Relaxed surfaces of Mg2Pt2Ga (C2/c)

Miller indices refer to the conventional cell with roughly a = 9.7 Å, b = 5.2 Å, c = 7.2 Å, beta = 106.1°. A slab's termination, or an adsorbate's site, needn't be the most stable one. Unless it was free, the lattice is the bulk crystal's, which may come from another functional.

A (101) slab (10 Ga, 20 Mg and 20 Pt atoms), relaxed in r2SCAN:
50
Lattice="5.1068 0 0 0 13.5656 0 0 0 25.6122" pbc="T T F"
Ga 3.164 3.942 7.479
Pt 3.194 6.32 7.457
Ga 4.496 10.724 7.479
Pt 4.466 13.102 7.457
Mg 0.622 2.009 7.646
Mg 1.932 8.791 7.646
Mg 0.647 5.824 8.1
Mg 1.907 12.607 8.1
Pt 3.199 1.652 8.259
Pt 4.461 8.435 8.259
Pt 1.7 3.701 9.582
Pt 0.853 10.484 9.582
Mg 3.192 6.307 10.052
Mg 4.468 13.09 10.052
Ga 1.789 1.34 10.305
Ga 0.764 8.123 10.305
Mg 4.295 3.119 10.54
Mg 3.365 9.902 10.54
Pt 0.632 5.713 10.86
Pt 1.921 12.496 10.86
Pt 3.304 1.028 12.234
Pt 4.356 7.811 12.234
Mg 1.769 3.662 12.463
Mg 0.784 10.445 12.463
Ga 4.179 5.446 12.806
Ga 3.481 12.229 12.806
Mg 0.784 0.447 13.149
Mg 1.769 7.23 13.149
Pt 4.356 3.081 13.378
Pt 3.304 9.864 13.378
Pt 0.632 5.179 14.753
Pt 1.921 11.962 14.753
Mg 3.365 0.99 15.072
Mg 4.295 7.773 15.072
Ga 0.764 2.769 15.307
Ga 1.789 9.552 15.307
Mg 3.192 4.585 15.561
Mg 4.468 11.368 15.561
Pt 0.853 0.409 16.03
Pt 1.7 7.191 16.03
Pt 4.461 2.458 17.353
Pt 3.199 9.24 17.353
Mg 0.647 5.068 17.512
Mg 1.907 11.851 17.512
Mg 1.932 2.101 17.966
Mg 0.622 8.884 17.966
Ga 4.496 0.168 18.133
Ga 3.164 6.951 18.133
Pt 3.194 4.573 18.155
Pt 4.466 11.355 18.155

A (11-1) slab (6 Ga, 12 Mg and 12 Pt atoms), relaxed in r2SCAN:
30
Lattice="5.4588 0 0 1.3866 7.9782 0 0 0 25.7027" pbc="T T F"
Ga 3.26 5.221 7.216
Mg 3.192 1.999 7.65
Pt 3.312 7.504 7.952
Mg 6.125 6.468 8.164
Pt 4.802 3.994 8.718
Pt 1.903 3.974 8.903
Mg 0.634 1.486 9.326
Pt 3.526 0.425 9.765
Mg 3.613 5.939 10.261
Ga 3.445 2.871 10.489
Ga 6.472 7.198 11.208
Mg 0.821 4.065 11.412
Pt 5.021 1.628 11.896
Mg 2.345 0.529 12.264
Pt 2.465 6.044 12.789
Pt 5.062 6.034 12.914
Mg 3.795 3.57 13.438
Pt 1.119 2.471 13.807
Mg 5.319 0.034 14.291
Ga 1.055 4.88 14.494
Ga 2.695 1.228 15.214
Mg 3.914 6.138 15.442
Pt 2.614 3.674 15.938
Mg 5.506 2.614 16.376
Pt 4.237 0.125 16.8
Pt 1.339 0.105 16.985
Mg 1.402 5.61 17.539
Pt 4.215 4.574 17.751
Mg 2.948 2.1 18.053
Ga 4.266 6.856 18.486

A (111) slab (6 Ga, 12 Mg and 12 Pt atoms), relaxed in r2SCAN:
30
Lattice="5.4588 0 0 0.7053 8.9296 0 0 0 24.7689" pbc="T T F"
Mg 4.747 0.257 7.502
Mg 3.009 6.765 7.836
Pt 1.848 0.599 8.042
Ga 0.679 2.688 7.984
Pt 4.518 4.334 8.798
Pt 1.95 4.562 8.848
Ga 5.82 6.413 9.071
Pt 4.26 8.266 9.582
Mg 3.235 2.226 9.942
Mg 0.748 0.163 10.441
Mg 3.108 6.02 10.845
Mg 0.559 3.999 11.13
Pt 5.745 6.853 11.56
Ga 4.16 8.673 12.051
Pt 1.989 1.673 12.399
Pt 4.856 1.793 12.37
Ga 3.391 3.722 12.718
Pt 1.806 5.542 13.209
Mg 1.533 8.396 13.639
Mg 4.443 6.376 13.924
Mg 0.638 3.303 14.328
Mg 3.61 1.24 14.827
Pt 3.291 4.129 15.187
Ga 1.73 5.983 15.698
Pt 5.6 7.834 15.921
Pt 3.033 8.061 15.971
Pt 4.997 2.867 16.727
Ga 0.707 0.778 16.785
Mg 4.542 5.63 16.933
Mg 2.098 3.208 17.267

A (001) slab (8 Ga, 16 Mg and 16 Pt atoms), relaxed in r2SCAN:
40
Lattice="5.1068 0 0 0 9.6495 0 0 0 28.5366" pbc="T T F"
Ga 3.565 1.533 7.26
Mg 0.645 9.359 8.115
Mg 3.182 4.546 8.172
Pt 3.206 9.313 8.847
Pt 1.836 2.238 8.887
Pt 0.62 4.54 8.954
Pt 4.338 6.973 8.974
Mg 1.78 6.958 9.93
Mg 4.365 2.154 10.101
Ga 1.774 0.549 10.679
Ga 4.309 5.342 10.778
Mg 4.389 8.454 11.322
Mg 1.817 3.641 11.366
Pt 1.862 8.425 12.383
Pt 4.395 3.61 12.502
Pt 0.784 6.081 12.538
Pt 3.275 1.265 12.555
Mg 0.731 1.194 13.56
Mg 3.339 6.026 13.612
Ga 3.408 9.131 14.231
Ga 0.855 4.391 14.306
Mg 0.786 7.496 14.925
Mg 3.284 2.678 14.976
Pt 1.842 0.262 16.034
Pt 0.721 2.607 15.981
Pt 3.338 7.441 15.999
Pt 4.415 5.097 16.154
Mg 4.37 0.231 17.17
Mg 1.836 5.068 17.214
Ga 1.756 8.18 17.759
Ga 4.328 3.323 17.858
Mg 1.811 1.719 18.435
Mg 4.334 6.564 18.607
Pt 4.39 1.634 19.65
Pt 1.785 6.549 19.562
Pt 3.173 8.982 19.583
Pt 0.653 4.209 19.689
Mg 3.199 4.163 20.422
Mg 0.629 8.976 20.364
Ga 1.012 2.339 21.277

A (010) slab (8 Ga, 16 Mg and 16 Pt atoms), relaxed in r2SCAN:
40
Lattice="7.359 0 0 2.4974 9.3207 0 0 0 23.0898" pbc="T T F"
Ga 1.84 0 6.961
Mg 2.201 3.257 7.344
Mg 3.976 6.064 7.344
Pt 3.878 1.085 7.42
Pt 2.299 8.235 7.42
Ga 6.768 4.66 8.002
Mg 6.631 1.434 8.214
Pt 4.7 3.427 8.237
Pt 8.836 5.894 8.237
Mg 6.905 7.887 8.214
Pt 0.929 3.451 9.674
Pt 5.248 5.87 9.674
Mg 2.888 1.412 9.768
Ga 3.088 4.66 9.78
Mg 3.289 7.909 9.768
Ga 5.519 0 10.716
Pt 7.629 1.22 10.835
Mg 5.645 3.242 10.816
Mg 7.891 6.079 10.816
Pt 5.907 8.101 10.835
Pt 3.949 1.22 12.255
Mg 1.965 3.242 12.274
Mg 4.212 6.079 12.274
Pt 2.228 8.101 12.255
Ga 1.84 0 12.374
Mg 6.568 1.412 13.322
Ga 6.768 4.66 13.31
Mg 6.968 7.909 13.322
Pt 4.608 3.451 13.416
Pt 8.928 5.87 13.416
Mg 2.951 1.434 14.875
Pt 1.021 3.427 14.852
Pt 5.156 5.894 14.852
Mg 3.226 7.887 14.875
Ga 3.088 4.66 15.088
Pt 7.557 1.085 15.67
Mg 5.881 3.257 15.746
Mg 7.655 6.064 15.746
Pt 5.979 8.235 15.67
Ga 5.519 0 16.129
